Relaxed structures: SnO on MoSSe

In the stack, the two sheets are strained by up to about 3% to share a cell.

The stack (Mo19O24S19Se19Sn24), relaxed in r2SCAN+rVV10:
105
Lattice="8.4886 0 0 -1.7595 20.1602 0 0 0 23.3355" pbc="T T F"
S 4.855 0.707 6.997
S 7.889 1.768 6.998
S 2.434 2.828 6.996
S 5.47 3.889 6.994
S 0.016 4.95 6.993
S 3.049 6.012 6.992
S 6.085 7.074 6.993
S 0.631 8.135 6.995
S 3.666 9.196 6.996
S 6.701 10.257 6.996
S 1.247 11.317 6.996
S 4.282 12.378 6.996
S -1.172 13.439 6.995
S 1.862 14.5 6.995
S 4.898 15.561 6.994
S -0.555 16.622 6.993
S 2.48 17.683 6.992
S 5.515 18.746 6.994
S 0.06 19.807 6.995
Mo 8.486 0 8.524
Mo 3.032 1.061 8.526
Mo 6.067 2.123 8.527
Mo 0.613 3.184 8.524
Mo 3.648 4.245 8.52
Mo 6.682 5.307 8.516
Mo 1.228 6.368 8.516
Mo 4.263 7.428 8.52
Mo 7.298 8.488 8.523
Mo 1.845 9.55 8.525
Mo 4.881 10.611 8.525
Mo -0.574 11.672 8.524
Mo 2.46 12.733 8.523
Mo 5.495 13.795 8.522
Mo 0.041 14.855 8.522
Mo 3.077 15.916 8.521
Mo 6.113 16.977 8.518
Mo 0.659 18.039 8.517
Mo 3.693 19.099 8.519
Se 4.852 0.705 10.228
Se 7.888 1.769 10.23
Se 2.435 2.832 10.227
Se 5.47 3.896 10.22
Se 0.014 4.956 10.213
Se 3.046 6.012 10.212
Se 6.082 7.07 10.219
Se 0.631 8.132 10.225
Se 3.668 9.195 10.227
Se 6.704 10.255 10.225
Se 1.249 11.316 10.224
Se 4.28 12.379 10.223
Se 7.313 13.441 10.224
Se 1.861 14.502 10.224
Se 4.899 15.564 10.223
Se -0.552 16.625 10.217
Se 2.482 17.683 10.212
Se 5.514 18.739 10.215
Se 0.059 19.801 10.222
Sn 2.006 1.012 13.977
Sn 5.396 2.687 13.978
Sn 0.299 4.366 13.983
Sn 3.691 6.051 13.983
Sn 7.08 7.733 13.978
Sn 1.979 9.412 13.975
Sn 5.368 11.09 13.976
Sn 0.272 12.77 13.977
Sn 3.662 14.45 13.977
Sn 7.048 16.129 13.98
Sn 1.949 17.812 13.984
Sn 5.343 19.495 13.982
O 0.311 0.17 15.15
O 7.09 3.53 15.15
O 1.993 5.21 15.149
O 5.385 6.891 15.15
O 3.674 10.25 15.149
O 7.065 11.93 15.148
O 1.967 13.61 15.149
O 3.649 18.649 15.149
O 6.249 1.01 15.158
O 3.701 1.85 15.15
O 1.152 2.689 15.157
O 4.542 4.369 15.155
O 7.932 6.05 15.154
O 2.833 7.73 15.154
O 0.285 8.57 15.15
O 6.223 9.41 15.155
O 1.125 11.09 15.154
O 4.516 12.77 15.154
O -0.583 14.45 15.154
O 5.356 15.289 15.15
O 2.808 16.13 15.154
O 0.257 16.969 15.15
O 6.198 17.81 15.155
O 1.099 19.491 15.156
Sn 4.554 0.171 16.33
Sn 7.944 1.85 16.331
Sn 2.846 3.53 16.33
Sn 6.237 5.21 16.33
Sn 1.138 6.891 16.33
Sn 4.528 8.571 16.33
Sn -0.57 10.251 16.33
Sn 2.82 11.93 16.33
Sn 6.21 13.61 16.33
Sn 1.112 15.29 16.33
Sn 4.502 16.97 16.33
Sn -0.596 18.651 16.33
